Relaxed structures: amorphous SiO2/HfO2 with an oxide layer of 50% B and 50% Ba

Each slab has the added oxide between SiO2 below and HfO2 above. Learned potentials melted, quenched and relaxed it. DFT then relaxed only its middle, for up to 12 steps.

A slab (B4Ba4Hf24O106Si24), relaxed in r2SCAN:
162
Lattice="10.5 0 0 0 10.5 0 0 0 29" pbc="T T F"
O 4.413 2.258 5.143
O 3.94 5.146 5.193
O 2.058 3.404 5.332
O 4.41 7.723 5.447
O 5.436 10.142 5.534
O 2.868 0.084 5.604
O 1.858 6.798 5.602
Si 3.628 3.621 5.677
O 9.622 7.086 5.651
O 0.536 1.276 5.84
O 7.02 7.79 5.809
Si 4.308 0.776 5.891
Si 3.434 6.524 5.929
O 0.703 9.109 6.021
Si 5.616 8.594 6.098
O 10.113 3.799 6.172
Si 0.883 2.815 6.261
O 7.891 5.193 6.282
Si 0.564 7.515 6.279
Si 1.424 10.497 6.34
Si 8.194 6.815 6.402
Si 8.693 3.921 6.946
O 8.135 2.381 6.994
O 3.928 3.719 7.266
O 4.317 1.161 7.483
O 3.536 6.479 7.539
O 5.439 8.671 7.715
O 1.507 2.741 7.777
O 0.491 7.145 7.875
O 1.609 0.13 7.962
O 6.822 0.281 8.011
O 8.406 7.182 7.983
Si 4.563 2.6 8.22
Si 7.302 1.797 8.277
O 6.127 2.892 8.318
O 8.848 4.271 8.506
Si 1.221 1.483 8.764
O 10.123 1.394 8.945
Si 9.74 7.282 8.921
Si 6.03 9.64 8.865
Si 4.074 6.396 9.031
O 5.571 5.767 9.249
O 4.025 2.695 9.737
O 7.838 1.721 9.822
O 2.961 5.505 9.786
O 9.805 8.675 9.771
O 7.039 8.875 9.846
O 4.804 10.211 9.787
O 4.177 7.758 9.909
Si 8.899 4.576 10.077
O 9.638 6.058 10.061
O 1.792 1.663 10.25
Si 9.369 1.728 10.321
O 7.397 4.55 10.709
O 9.657 3.282 10.81
Si 6.12 5.548 10.779
Si 4.262 9.084 10.823
Si 3.082 2.342 11.039
O 9.703 0.454 11.339
Si 9.736 9.281 11.278
Si 3.143 5.292 11.379
Si 6.923 8.409 11.39
O 6.837 6.827 11.475
O 2.849 9.181 11.541
O 2.565 3.813 11.719
O 4.777 5.248 11.67
O 5.492 8.99 11.956
O 2.333 6.525 12.111
O 0.418 8.581 12.126
O 8.311 8.936 12.063
O 3.622 1.445 12.195
Si 1.988 8.128 12.475
O 2.309 8.397 13.978
Ba 4.105 0.048 14.3
Ba 9.078 0.483 14.485
Ba 1.882 3.347 14.718
O 8.794 2.709 15.119
O 0.996 1.019 15.354
O 4.237 2.367 15.364
Ba 1.135 7.08 15.824
O 7.118 9.447 16.116
B 9.055 3.444 16.176
O 6.039 3.783 16.233
O 9.964 4.499 16.207
O 2.742 5.062 16.212
O 9.569 9.109 16.186
B 4.887 3.046 16.311
B 1.546 0.462 16.428
O 2.637 10.133 16.385
B 8.265 8.913 16.576
O 8.507 3.186 17.531
O 4.353 3.053 17.666
O 1.032 0.647 17.772
O 8.214 8.364 17.877
O 4.758 8.458 17.937
O 4.822 0.464 18.043
O 1.263 3.331 17.987
Hf 6.558 4.519 18.017
O 8.22 5.69 18.043
O 8.287 0.399 18.09
Hf 2.936 4.599 18.102
O 4.851 5.644 18.088
O 1.125 5.902 18.105
O 1.285 8.597 18.063
Hf 10.066 4.516 18.309
Hf 3.152 9.648 18.331
Hf 6.442 9.71 18.297
Hf 10.019 9.678 18.373
O 6.517 2.995 19.343
Hf 8.258 1.839 19.459
Hf 4.694 1.912 19.465
Hf 1.273 1.964 19.5
Hf 4.783 7.059 19.528
Hf 8.205 7.031 19.57
Hf 1.273 7.192 19.613
O 9.935 3.006 19.718
O 6.523 8.283 19.742
O 3.026 3.026 19.776
O 3.06 8.254 19.821
O 9.927 8.266 19.778
O 2.933 0.501 19.87
O 2.977 5.771 19.926
O 6.517 0.518 19.968
O 10.092 0.487 19.951
O 6.531 5.739 20
O 9.955 5.751 20.014
O 1.248 1.643 21.637
O 4.749 1.64 21.635
O 8.25 1.64 21.635
O 1.248 6.893 21.645
O 4.747 6.891 21.639
O 8.253 6.89 21.642
O 1.25 4.367 21.837
O 4.749 4.367 21.835
O 8.252 4.365 21.835
O 1.251 9.616 21.834
O 4.751 9.615 21.832
O 8.254 9.614 21.834
Hf 3.001 0.23 22.12
Hf 6.503 0.228 22.119
Hf 10.002 0.23 22.121
Hf 3 5.481 22.128
Hf 6.501 5.479 22.126
Hf 10.001 5.481 22.129
Hf 1.249 2.893 23.223
Hf 4.75 2.891 23.221
Hf 8.251 2.891 23.221
Hf 1.251 8.146 23.227
Hf 4.751 8.144 23.223
Hf 8.253 8.143 23.225
O 3.002 1.599 23.59
O 6.5 1.599 23.589
O 9.998 1.598 23.594
O 6.5 4.039 23.648
O 9.999 6.848 23.603
O 3.006 6.85 23.599
O 6.498 6.851 23.594
O 3 9.292 23.647
O 6.502 9.292 23.646
O 2.999 4.039 23.651
O 10 4.038 23.651
O 10.003 9.29 23.65

A slab (B4Ba4Hf24O106Si24), relaxed in r2SCAN:
162
Lattice="10.5 0 0 0 10.5 0 0 0 29" pbc="T T F"
O 0.461 9.756 5.058
O 0.655 1.933 5.164
O 9.621 7.134 5.253
O 3.019 0.403 5.491
O 9.746 4.379 5.557
Si 1.363 0.512 5.667
O 8.379 9.39 5.742
Si 9.87 8.713 5.752
Si 10.28 2.947 6.148
Si 9.252 5.818 6.201
O 5.738 10.232 6.171
Si 4.124 10.233 6.548
O 7.651 5.815 6.607
O 3.642 8.702 6.609
O 8.962 2.128 6.686
O 4.944 6.432 6.685
Si 7.14 9.61 6.799
O 2.16 6.698 7.148
O 0.056 8.493 7.205
O 1.25 0.537 7.284
Si 3.674 7.267 7.32
Si 6.43 6.566 7.399
O 0.745 3.134 7.464
O 6.796 8.162 7.462
O 10.139 5.967 7.557
Si 0.728 7.141 7.8
O 7.773 0.113 7.912
O 4.055 0.388 8.042
Si 8.644 1.46 8.138
Si 0.999 1.764 8.32
O 7.589 2.424 8.905
O 6.143 5.999 8.921
O 3.961 7.389 8.915
O 10.04 1.365 8.977
Si 3.145 0.389 9.435
O 2.216 1.748 9.357
O 0.838 7.319 9.395
O 2.148 9.604 9.553
Si 5.169 6.892 9.916
Si 7.057 2.155 10.417
O 5.926 8.282 10.438
Si 1.346 8.485 10.407
O 6.725 0.544 10.522
O 3.919 0.457 10.848
O 5.851 3.171 10.764
O 4.678 5.669 10.844
O 10.499 9.08 11.086
O 8.373 2.555 11.289
Si 6.531 9.585 11.26
O 2.192 7.723 11.521
Si 5.579 4.553 11.655
Ba 9.225 5.53 11.759
O 8.008 9.158 11.799
O 6.909 5.252 12.159
Si 9.502 9.591 12.247
Si 4.133 0.142 12.454
O 9.764 0.654 12.512
O 5.577 9.909 12.525
Si 9.018 2.112 12.722
O 10.233 3.25 12.862
O 4.674 4.079 12.911
O 4.433 7.388 12.88
Si 2.997 7.965 12.936
O 2.968 9.654 13.052
O 4.165 1.484 13.32
O 2.304 3.233 13.543
O 9.903 8.885 13.675
O 7.944 2.12 13.849
Si 3.879 3.011 13.791
O 8.655 6.863 13.869
Si 0.813 3.446 14.122
O 2.026 7.347 14.081
B 9.599 7.651 14.323
O 0.656 5.059 14.433
Ba 6.019 6.885 14.576
O 0.426 2.396 15.24
Si 1.25 6.412 15.163
O 4.272 3.233 15.334
O 10.422 7.38 15.424
Ba 0.906 10.325 15.373
O 4.242 8.428 15.842
Ba 8.393 2.793 16.13
B 5.239 3.536 16.288
O 5.744 4.83 16.41
O 9.02 0.218 16.513
O 2.089 6.049 16.462
O 6.584 10.332 16.637
B 7.87 10.065 16.934
O 5.768 2.543 17.048
B 4.202 8.442 17.126
O 4.516 7.356 18.022
O 8.164 9.282 18.048
O 3.824 9.598 17.959
Hf 5.707 0.788 18.23
O 0.383 4.404 18.246
O 7.735 4.325 18.266
O 0.727 9.648 18.263
O 0.629 1.628 18.383
O 3.845 1.685 18.437
O 3.961 4.702 18.411
Hf 5.895 5.519 18.398
O 7.553 6.811 18.381
O 7.692 1.471 18.515
Hf 2.084 5.601 18.453
O 0.406 6.909 18.462
Hf 9.492 0.336 18.721
Hf 9.278 5.633 18.838
Hf 2.296 0.419 18.853
O 5.891 9.554 19.597
Hf 4.198 8.348 19.846
Hf 7.553 8.292 19.791
Hf 7.56 3.007 19.878
Hf 0.525 3.073 19.87
Hf 4.026 3.195 19.857
Hf 0.625 8.307 19.857
O 2.2 4.209 20.049
O 5.86 4.245 19.978
O 2.451 6.96 20.07
O 5.77 1.763 20.212
O 2.423 9.488 20.219
O 9.385 9.456 20.169
O 9.382 1.692 20.33
O 9.3 4.223 20.267
O 5.786 7.011 20.294
O 2.265 1.722 20.391
O 9.265 6.961 20.366
O 0.575 2.862 21.982
O 4.072 2.863 21.979
O 7.574 2.864 21.98
O 0.577 8.115 21.976
O 4.075 8.113 21.977
O 7.577 8.115 21.976
O 0.574 0.335 22.176
O 4.074 0.336 22.172
O 7.576 0.338 22.174
O 0.572 5.586 22.176
O 4.075 5.587 22.175
O 7.572 5.586 22.174
Hf 2.324 1.45 22.464
Hf 5.825 1.451 22.461
Hf 9.326 1.452 22.465
Hf 2.324 6.7 22.46
Hf 5.824 6.702 22.461
Hf 9.322 6.7 22.462
Hf 0.573 4.114 23.566
Hf 4.074 4.114 23.564
Hf 7.572 4.114 23.564
Hf 0.574 9.362 23.563
Hf 4.074 9.364 23.562
Hf 7.575 9.365 23.562
O 2.324 2.818 23.936
O 5.823 2.818 23.934
O 9.325 2.819 23.937
O 2.324 8.069 23.931
O 5.826 8.07 23.932
O 9.324 8.069 23.933
O 2.325 0.009 23.989
O 5.824 0.01 23.986
O 9.323 0.011 23.991
O 2.324 5.26 23.987
O 5.823 5.26 23.989
O 9.32 5.26 23.99

A slab (B4Ba4Hf24O106Si24), relaxed in r2SCAN:
162
Lattice="10.5 0 0 0 10.5 0 0 0 29" pbc="T T F"
O 3.448 8.718 5.038
O 0.634 7.739 5.193
O 6.03 9.548 5.168
O 8.596 8.468 5.527
O 4.009 0.845 5.634
Si 4.506 9.771 5.749
O 7.993 0.663 5.8
Si 2.166 7.961 5.764
O 9.42 3.087 5.918
Si 7.485 9.611 5.941
O 9.349 5.873 6.01
O 2.666 6.396 5.99
O 3.148 3.468 6.102
Si 9.773 7.464 6.082
O 10.472 0.589 6.184
Si 9.185 1.55 6.478
Si 3.411 1.947 6.697
Si 9.834 4.478 6.723
Si 2.521 4.906 6.698
O 0.948 4.583 6.872
O 1.863 9.152 6.878
Si 1.078 0.036 7.24
O 4.611 9.432 7.347
O 2.069 1.305 7.355
O 7.209 9.273 7.504
O 10.144 7.732 7.659
O 4.399 2.02 7.995
O 8.902 1.745 8.078
O 3.348 5.159 8.055
O 9.188 4.302 8.212
Si 5.838 8.989 8.302
O 0.243 10.16 8.58
O 5.655 7.423 8.69
Si 10.011 8.732 8.947
Si 9.459 2.951 9.096
Si 4.426 2.204 9.563
O 6.737 5.052 9.553
O 8.602 9.053 9.56
Si 3.282 5.007 9.674
O 5.716 9.812 9.736
O 0.326 2.603 9.766
O 5.973 2.43 9.945
Si 5.919 6.403 9.924
O 3.513 3.439 10.057
O 0.39 7.99 10.111
O 3.751 0.906 10.274
O 8.355 3.052 10.31
O 4.454 5.874 10.374
Si 6.877 3.713 10.507
O 1.946 5.367 10.496
Ba 7.939 0.411 10.84
Si 4.583 10.142 10.896
O 6.618 7.173 11.184
O 3.7 8.862 11.255
Si 0.043 7.901 11.673
Ba 1.593 2.228 11.898
O 6.536 3.96 12.002
O 8.979 8.218 12.038
Si 1.783 5.807 12.074
O 5.392 0.234 12.211
O 0.247 6.37 12.184
Si 7.606 7.447 12.42
O 1.052 8.923 12.44
O 2.752 7.015 12.489
Si 2.724 8.754 12.644
O 2.931 0.026 12.864
O 3.964 2.397 13.064
O 2 4.599 13.106
O 7.87 6.036 13.183
Si 4.26 0.87 13.329
O 6.817 8.432 13.47
Ba 4.933 4.641 13.583
O 8.86 4.048 14.044
B 8.774 5.407 13.978
O 3.191 8.57 14.245
B 7.443 8.937 14.593
O 10.179 1.898 14.684
O 8.81 8.727 14.69
O 9.575 6.13 14.82
O 4.706 0.643 14.888
Si 9.137 3.029 15.29
O 1.29 0.207 15.373
B 0.117 0.839 15.519
Si 9.598 7.611 15.526
Ba 1.621 5.32 15.58
O 6.799 9.586 15.565
O 0.672 7.84 15.664
O 7.748 2.432 15.855
O 5.681 3.7 15.925
Hf 2.307 9.008 15.867
B 6.507 2.826 16.377
O 9.889 3.82 16.504
Hf 5.488 0.102 16.587
O 9.777 0.556 16.561
O 3.101 7.182 16.756
O 8.936 7.455 16.973
O 3.778 9.67 17.152
O 6.179 1.913 17.555
O 5.605 6.15 18.086
Hf 4.455 7.721 18.07
O 6.012 9.16 18.086
O 0.825 2.333 18.316
O 0.849 9.335 18.256
O 0.372 5.827 18.379
Hf 10.078 0.609 18.472
Hf 9.869 3.914 18.521
Hf 9.808 7.788 18.695
O 8.007 4.439 18.935
O 8.794 2.074 19.108
O 8.823 9.645 19.066
Hf 6.857 2.406 19.547
O 2.913 4.205 19.456
O 3.021 7.621 19.526
O 3.113 0.682 19.659
Hf 6.695 5.806 19.654
O 8.163 7.289 19.688
Hf 2.099 2.405 19.84
Hf 1.838 5.835 19.808
Hf 7.002 9.174 19.788
Hf 2.072 9.501 19.854
O 6.233 0.601 20.179
O 0.63 0.551 20.302
O 5.825 4.003 20.268
O 0.484 4.083 20.294
O 0.587 7.615 20.32
O 5.685 7.64 20.282
O 1.752 2.346 21.911
O 7.001 2.336 21.912
O 1.754 5.834 21.906
O 7.003 5.838 21.909
O 1.754 9.337 21.91
O 7.004 9.332 21.911
O 4.476 2.335 22.105
O 9.725 2.34 22.102
O 4.478 5.835 22.102
O 9.727 5.838 22.099
O 4.478 9.335 22.102
O 9.729 9.341 22.104
Hf 0.342 0.591 22.395
Hf 5.593 0.585 22.395
Hf 0.345 4.089 22.392
Hf 5.593 4.087 22.394
Hf 0.345 7.587 22.39
Hf 5.596 7.585 22.395
Hf 3.008 2.337 23.493
Hf 8.258 2.337 23.495
Hf 3.009 5.835 23.49
Hf 8.261 5.836 23.492
Hf 3.009 9.334 23.492
Hf 8.259 9.335 23.494
O 1.716 0.593 23.864
O 4.155 0.584 23.918
O 6.965 0.586 23.865
O 9.406 0.589 23.92
O 1.717 4.093 23.868
O 4.158 4.086 23.918
O 6.968 4.09 23.865
O 9.409 4.088 23.918
O 1.717 7.586 23.862
O 4.158 7.585 23.919
O 6.968 7.587 23.868
O 9.409 7.586 23.915

A slab (B4Ba4Hf24O106Si24), relaxed in r2SCAN:
162
Lattice="10.5 0 0 0 10.5 0 0 0 29" pbc="T T F"
O 6.463 9.793 5.229
O 0.962 0.732 5.282
O 8.982 10.395 5.289
O 3.79 0.089 5.51
O 9.45 2.54 5.53
O 8.366 7.775 5.466
O 7.145 3.904 5.609
O 9.337 5.275 5.839
Si 7.912 9.303 5.808
Si 9.97 1.032 5.89
O 4.889 5.607 5.913
O 4.597 8.189 5.957
Si 2.286 0.317 6.146
Si 5.062 9.721 6.067
O 4.737 3.018 6.153
Si 8.681 3.822 6.177
Si 5.747 4.28 6.344
Si 9.066 6.73 6.521
Si 4.341 6.861 6.818
O 0.046 7.358 6.851
O 1.889 9.407 6.858
O 2.49 1.681 7.02
O 2.732 6.909 7.163
Si 3.699 2.698 7.342
Si 1.471 7.931 7.415
O 7.829 9.237 7.441
O 9.979 0.842 7.506
O 5.452 10.163 7.606
O 8.748 3.639 7.797
O 8.011 6.479 7.781
O 3.157 4.156 7.883
O 6.177 4.528 7.895
O 5.326 6.929 8.127
O 0.675 4.201 8.521
Si 6.609 5.971 8.502
Si 6.807 9.943 8.496
O 4.516 2.015 8.561
O 7.706 0.749 8.933
Si 9.333 0.851 8.986
O 1.272 8.169 8.977
Si 9.725 3.73 9.065
Si 2.159 4.22 9.155
O 9.771 2.241 9.704
O 9.998 10.11 9.796
O 6.35 9.296 9.915
O 2.574 2.894 10.029
Si 4.132 2.36 10.111
O 9.277 4.888 10.083
O 6.758 6.007 10.089
Si 0.279 8.725 10.102
O 2.343 5.444 10.17
O 9.661 7.572 10.342
O 5.305 3.374 10.589
O 3.959 8.831 11.007
Si 9.584 6.13 11.062
O 3.991 1.244 11.28
Si 5.53 9.072 11.317
O 1.253 8.978 11.351
Si 6.788 6.298 11.678
Si 2.076 5.535 11.799
O 7.692 3.044 11.881
O 0.428 5.846 11.902
Si 6.165 3.51 11.961
O 6.168 7.736 12.016
Si 2.698 8.509 12.03
O 8.359 6.213 12.14
O 2.765 6.907 12.273
O 6.029 5.072 12.434
O 5.702 10.29 12.412
Ba 1.438 1.327 12.706
O 9.854 2.605 12.668
O 2.411 4.296 12.71
Si 4.732 1.066 12.783
B 8.552 2.67 12.948
O 5.489 2.514 13.031
O 2.735 9.337 13.345
O 3.745 1.144 14.01
Ba 10.168 4.705 14.234
O 8.102 2.626 14.27
O 1.421 2.874 14.926
Ba 3.862 3.695 14.996
Ba 2.916 9.688 15.803
B 1.041 2.255 16.065
O 6.465 4.37 16.08
O 1.158 5.423 16.113
O 0.758 0.907 16.18
Hf 7.605 2.553 16.223
O 6.12 1.282 16.336
O 0.976 7.884 16.253
O 8.774 4.518 16.525
B 1.343 6.66 16.619
B 7.523 5.055 16.713
O 0.918 2.925 17.321
O 8.961 2.036 17.686
O 7.157 5.927 17.689
O 4.179 2.965 18.034
O 4.299 6.119 18.016
O 1.696 6.543 17.997
O 4.258 10.14 18.002
Hf 0.356 4.775 18.106
O 9.484 9.757 18.127
Hf 0.213 0.959 18.223
Hf 5.408 1.239 18.233
O 6.734 2.989 18.192
O 9.703 6.479 18.219
O 1.571 9.847 18.156
Hf 5.561 4.686 18.499
Hf 0.377 8.209 18.48
O 6.97 0.812 19.44
O 7.126 8.108 19.409
O 1.739 1.371 19.54
O 1.801 4.561 19.492
Hf 8.149 6.444 19.539
Hf 8.199 2.76 19.583
Hf 3.139 6.49 19.583
Hf 3.066 9.833 19.609
Hf 2.955 2.908 19.693
O 9.594 4.271 19.684
Hf 8.179 9.73 19.676
O 7.021 4.755 19.947
O 1.796 8.109 19.907
O 9.541 1.149 20.071
O 4.289 1.191 20.104
O 4.316 4.629 20.143
O 9.599 8.131 20.15
O 4.257 8.155 20.104
O 8.426 2.873 21.734
O 3.176 6.359 21.747
O 8.428 6.371 21.731
O 3.173 9.871 21.748
O 8.426 9.877 21.734
O 3.174 2.861 21.755
O 0.451 2.871 21.946
O 5.698 2.871 21.937
O 0.454 6.373 21.938
O 5.7 6.369 21.927
O 0.451 9.873 21.943
O 5.696 9.873 21.931
Hf 4.579 1.121 22.233
Hf 9.835 1.123 22.226
Hf 4.581 4.619 22.232
Hf 9.837 4.623 22.222
Hf 4.583 8.119 22.225
Hf 9.838 8.123 22.223
Hf 1.917 2.868 23.339
Hf 7.17 2.873 23.319
Hf 1.918 6.368 23.332
Hf 7.169 6.372 23.314
Hf 1.919 9.869 23.334
Hf 7.167 9.873 23.316
O 3.21 1.113 23.712
O 8.457 1.127 23.691
O 3.209 4.617 23.707
O 8.458 4.627 23.686
O 3.21 8.114 23.695
O 6.018 8.123 23.746
O 8.457 8.123 23.683
O 0.766 1.12 23.763
O 6.018 1.123 23.753
O 0.766 4.623 23.759
O 6.019 4.626 23.753
O 0.767 8.121 23.76

A slab (B4Ba4Hf24O106Si24), relaxed in r2SCAN:
162
Lattice="10.5 0 0 0 10.5 0 0 0 29" pbc="T T F"
O 3.967 4.629 5.063
O 3.258 1.998 5.298
O 1.226 3.705 5.354
O 4.621 7.228 5.396
Si 2.859 3.557 5.658
O 6.643 5.344 5.726
Si 5.016 5.669 5.81
O 9.648 1.973 6.127
O 9.304 4.615 6.106
O 6.356 9.007 6.061
O 3.869 9.921 6.115
O 8.404 7.239 6.164
Si 10.417 3.417 6.337
Si 4.815 8.59 6.33
O 8.76 9.915 6.288
Si 3.644 0.997 6.545
Si 8.084 5.656 6.491
Si 7.81 8.662 6.693
Si 8.967 0.831 7.075
O 5.014 1.647 7.134
O 2.965 3.715 7.27
O 4.716 5.544 7.388
O 7.546 1.38 7.634
O 2.458 1.23 7.687
O 0.539 3.223 7.856
O 4.599 8.04 7.859
O 2.336 6.853 8.043
O 8.011 5.58 8.12
Si 2.073 2.758 8.222
Si 6.07 1.26 8.281
Si 3.93 6.607 8.286
O 7.625 8.585 8.326
O 9.85 0.458 8.37
O 5.637 10.237 8.649
O 10.43 6.488 8.844
O 0.984 8.976 8.935
Si 1.242 7.385 9.145
Si 9.087 5.723 9.347
O 5.789 2.298 9.444
Si 6.615 9.21 9.442
Si 0.225 10.265 9.547
O 2.438 3.133 9.725
O 9.329 4.167 9.765
O 4.216 6.154 9.824
O 5.937 7.968 10.198
O 1.332 0.683 10.319
O 1.81 7.142 10.647
O 7.125 10.11 10.662
O 8.605 6.415 10.75
O 9.711 9.913 10.779
Si 5.194 6.798 10.907
Si 5.769 2.705 10.977
O 9.012 1.964 11.072
Si 8.67 3.52 11.086
O 7.037 3.703 11.157
Si 2.827 3.428 11.256
O 4.453 3.56 11.373
O 2.1 4.768 11.761
Si 9.362 0.592 11.869
Si 1.657 0.724 11.956
O 5.877 1.453 11.965
Si 1.689 6.309 12.05
Si 6.658 0.016 12.201
O 2.409 2.173 12.175
Si 9.09 6.06 12.327
O 5.341 6.309 12.328
O 9.141 4.387 12.367
O 0.149 6.511 12.509
O 0.194 0.846 12.734
O 2.402 10.045 12.659
O 8.155 0.222 12.853
O 5.785 9.559 13.06
O 2.555 6.906 13.252
O 8.144 6.601 13.445
Ba 6.45 4.429 13.819
B 3.519 7.099 14.277
Ba 4.021 0.512 14.564
O 6.424 2.066 14.725
O 4.245 5.949 14.727
Ba 0.857 8.878 14.677
O 3.691 8.268 14.829
Ba 6.636 8.133 15.055
B 3.946 5.324 15.94
O 8.501 10.158 16.028
Hf 7.353 1.343 16.223
O 10.351 4.513 16.194
O 9.05 2.486 16.256
O 7.136 5.017 16.278
O 1.903 10.436 16.279
O 5.692 0 16.427
O 4.887 4.399 16.373
O 2.774 5.577 16.539
O 8.908 7.517 16.575
B 10.07 3.236 16.65
B 6.176 4.185 16.792
Hf 8.892 5.697 17.134
O 6.544 3.052 17.52
O 0.385 2.923 17.749
Hf 8.88 9.349 17.8
O 3.134 3.277 17.869
O 0.363 8.456 17.856
Hf 1.705 4.643 17.991
O 6.936 8.478 17.995
Hf 1.724 9.978 18.123
O 3.636 9.028 18.15
Hf 5.51 9.937 18.297
O 7.447 0.581 18.425
O 10.388 5.661 18.538
O 10.213 0.282 18.631
O 7.847 5.684 18.817
O 5.137 6.344 19.134
O 5.083 1.087 19.307
O 2.164 6.21 19.259
O 2.081 1.015 19.381
Hf 0.165 2 19.539
Hf 6.894 2.315 19.452
Hf 3.565 2.438 19.529
Hf 0.297 7.322 19.547
Hf 6.891 7.165 19.56
Hf 3.653 7.518 19.555
O 8.908 8.302 19.836
O 8.81 2.891 19.911
O 1.698 3.501 20.016
O 5.337 3.47 20.079
O 1.804 8.666 20.053
O 5.375 8.741 20.097
O 0.068 2.185 21.67
O 3.573 2.186 21.674
O 7.07 2.188 21.673
O 0.071 7.435 21.67
O 3.573 7.436 21.673
O 7.066 7.436 21.674
O 0.072 4.711 21.865
O 3.574 4.713 21.865
O 7.067 4.713 21.867
O 0.071 9.963 21.865
O 3.573 9.962 21.866
O 7.069 9.964 21.864
Hf 1.823 3.597 22.153
Hf 5.32 3.595 22.157
Hf 8.82 3.597 22.154
Hf 1.821 8.848 22.151
Hf 5.321 8.845 22.155
Hf 8.82 8.848 22.154
Hf 0.072 0.935 23.254
Hf 3.573 0.932 23.257
Hf 7.072 0.933 23.256
Hf 0.072 6.182 23.253
Hf 3.573 6.182 23.256
Hf 7.07 6.181 23.258
O 1.817 2.228 23.627
O 5.325 2.226 23.633
O 8.823 2.227 23.629
O 1.818 7.476 23.623
O 5.321 7.475 23.631
O 8.823 7.474 23.624
O 1.824 5.034 23.68
O 5.319 5.032 23.688
O 8.82 5.033 23.68
O 1.824 10.287 23.678
O 5.322 10.283 23.684
O 8.82 10.284 23.68

A slab (B4Ba4Hf24O106Si24), relaxed in r2SCAN:
162
Lattice="10.5 0 0 0 10.5 0 0 0 30" pbc="T T F"
O 2.502 4.258 5.494
O 5.231 5.897 5.717
O 10.445 3.09 5.913
Si 3.899 4.96 6.144
O 7.493 2.953 6.338
O 7.966 6.501 6.373
Si 1.437 3.488 6.508
O 4.702 3.563 6.472
Si 9.06 3.06 6.853
Si 6.396 6.218 6.86
O 0.376 6.528 6.886
O 3.147 6.063 7.117
O 2.119 2.193 7.172
Si 6.14 3.351 7.221
Si 9.309 6.097 7.256
O 9.16 4.525 7.498
O 5.918 7.503 7.716
O 6.425 4.864 7.798
Si 1.668 5.991 7.807
O 9.197 1.808 7.887
O 1.319 4.409 7.867
O 5.834 2.175 8.29
O 3.481 0.656 8.536
O 5.696 10.062 8.455
Si 2.323 1.757 8.724
O 9.209 6.753 8.704
Si 6.169 8.598 8.876
Si 5.029 0.92 8.955
O 7.749 8.847 9.067
O 0.892 1.212 9.246
O 1.892 6.64 9.286
Si 9.854 1.72 9.369
Si 8.6 7.704 9.848
O 2.895 2.749 9.851
O 8.904 0.673 10.113
O 9.751 3.154 10.131
O 5.649 8.174 10.368
O 5.103 0.976 10.564
O 7.678 6.642 10.687
Si 1.909 5.959 10.786
O 9.321 8.692 10.967
O 2.878 4.737 11.08
O 0.369 5.428 11.064
O 3.275 9.356 11.271
Si 10.373 3.919 11.437
Si 8.89 10.241 11.402
Si 2.694 3.059 11.515
Si 6.375 7.227 11.501
Si 4.064 0.24 11.631
O 2.353 7.207 11.704
O 2.97 1.353 11.934
B 2.349 8.551 11.868
O 1.118 3.059 11.986
Ba 6.224 3.808 11.99
O 7.469 0.015 12.132
O 5.42 6.187 12.159
O 10.039 0.291 12.413
O 9.206 3.938 12.557
O 5.171 10.24 12.726
O 7.128 8.034 12.783
O 1.439 9.022 12.764
O 3.667 3.411 12.888
B 6.474 10.482 13.074
Si 0.244 9.79 13.457
O 9.129 6.325 13.554
Si 8.35 7.698 13.806
O 9.548 8.791 13.941
Si 8.759 4.743 13.956
O 7.21 4.502 14.092
O 6.701 0.215 14.423
O 5.216 1.997 14.361
Si 3.795 2.788 14.377
Ba 4.768 7.594 14.517
O 0.808 0.02 14.786
O 2.612 1.807 14.926
O 3.4 9.649 14.857
B 5.738 0.967 15.133
O 9.711 4.447 15.22
O 7.692 7.609 15.282
Si 2.392 0.211 15.356
O 3.879 4.043 15.364
O 2.687 6.471 15.496
Ba 0.196 6.817 16.037
Ba 0.104 2.35 16.21
Si 3.198 5.186 16.281
B 7.473 8.549 16.314
O 5.38 0.796 16.417
O 6.162 8.769 16.59
O 8.559 9.083 16.931
O 2.115 0.274 16.965
O 1.845 4.556 16.99
O 4.379 5.569 17.349
Hf 5.566 10.098 18.03
O 7.271 0.717 18.413
O 10.412 0.626 18.581
O 10.382 5.858 18.65
O 0.202 8.561 18.578
O 10.408 3.339 18.711
O 7.064 3.441 18.691
O 7.121 5.941 18.691
O 3.645 9.086 18.674
Hf 1.696 9.957 18.733
Hf 5.384 4.72 18.85
O 3.513 3.631 18.881
Hf 8.771 9.85 18.862
Hf 1.605 4.576 18.982
O 6.93 8.82 18.985
Hf 8.719 4.747 19.2
O 5.074 1.008 19.666
O 2.047 6.29 19.923
O 1.965 0.987 20.02
Hf 6.995 1.959 20.068
O 5.057 6.233 20.108
Hf 10.456 1.944 20.202
Hf 0.073 7.31 20.176
Hf 6.955 7.332 20.236
Hf 3.606 7.711 20.231
Hf 3.593 2.217 20.273
O 8.726 0.87 20.445
O 8.79 6.155 20.596
O 8.924 8.644 20.58
O 1.677 3.421 20.702
O 5.355 3.412 20.681
O 8.777 3.381 20.695
O 1.77 8.733 20.657
O 5.289 8.638 20.819
O 0.039 2.248 22.342
O 3.537 2.248 22.343
O 7.039 2.251 22.341
O 0.04 7.499 22.344
O 3.538 7.499 22.345
O 7.042 7.5 22.344
O 0.045 4.776 22.539
O 3.543 4.775 22.538
O 7.044 4.777 22.536
O 0.043 10.025 22.538
O 3.542 10.024 22.538
O 7.043 10.026 22.536
Hf 1.793 3.66 22.828
Hf 5.294 3.662 22.826
Hf 8.793 3.662 22.826
Hf 1.792 8.911 22.83
Hf 5.293 8.912 22.828
Hf 8.793 8.912 22.828
Hf 0.043 0.998 23.926
Hf 3.544 0.998 23.927
Hf 7.044 0.998 23.925
Hf 0.045 6.247 23.929
Hf 3.545 6.245 23.929
Hf 7.045 6.247 23.928
O 1.79 2.29 24.301
O 5.29 2.292 24.297
O 8.79 2.292 24.298
O 1.79 7.54 24.304
O 5.291 7.541 24.3
O 8.793 7.542 24.302
O 1.796 5.099 24.353
O 5.296 5.1 24.352
O 8.794 5.1 24.352
O 1.794 10.349 24.352
O 5.295 10.35 24.351
O 8.793 10.35 24.352
